Crystal record: SrCaSi2N2 (P21/m)

This crystal was derived from CaGeN (P4/nmm; itself a constructed crystal) by making a 2 + 2 superlattice of Ca and Sr (100) planes (on the ordered crystal's own axes), then replacing Ge by Si.

We optimised the atoms and lattice with plane-wave PBEsol in our DFT code, keeping the symmetry. For comparison we relaxed it with the machine-learned potential PET-OMat-S, r2SCAN (VASP) and N12 (VASP).

Computing times, on virtual CPUs of a shared AMD EPYC server
Method | k-points | One run
PBEsol (our DFT code) | 8×4×4 | 33 s on 1 CPU
N12 (VASP) | 8×4×4 | not given
r2SCAN (VASP) | 8×4×4 | not given
HSE06 (our DFT code) | 8×4×4 | 1.7 min on 4 CPUs
HSEsol (our DFT code) | 8×4×4 | 1.9 min on 4 CPUs
PET-OMat-S | n/a | under 1 s on 1 CPU
One run is the wall time to compute the 12-atom cell from scratch, at fixed geometry with those k-points, plus any analysis of its bands, orbitals and charges, which differs between methods.

N12 is a nonseparable gradient functional of the Minnesota family, fitted to molecules and solids. The density of states is a broadened average over interpolated bands, and can be 20% or more from the value at the Fermi level itself.

The crystal is monoclinic (P21/m). Its primitive cell in extended XYZ format, in Å:
12
Lattice="3.7698 0 0 0 7.1126 0.4367 0 0.4549 7.2879" pbc="T T T"
N 0 1.26 1.587
N 0 1.726 5.525
N 1.885 5.728 0.378
N 1.885 6.194 4.315
Sr 0 5.86 2.368
Sr 1.885 1.594 3.534
Ca 0 6.473 5.959
Ca 1.885 1.436 7.232
Si 0 2.942 1.271
Si 0 3.431 5.674
Si 1.885 4.478 7.516
Si 1.885 4.512 4.632

Method | Formation energy (eV/atom) | Volume per atom (Å³) | Bulk modulus (GPa) | Density of states within 0.4 eV of E_F (states/eV per atom)
PBEsol | −0.843 | 16.22 | n/a | 0.14
PET-OMat-S | −0.792 | 17.14 | 66 | n/a
r2SCAN | −0.904 | 16.76 | n/a | 0.11
N12 | −0.663 | 15.95 | n/a | 0.14

It has no band gap in PBEsol.

At 0 K, PET-OMat-S finds no imaginary vibration in a supercell of 24 atoms.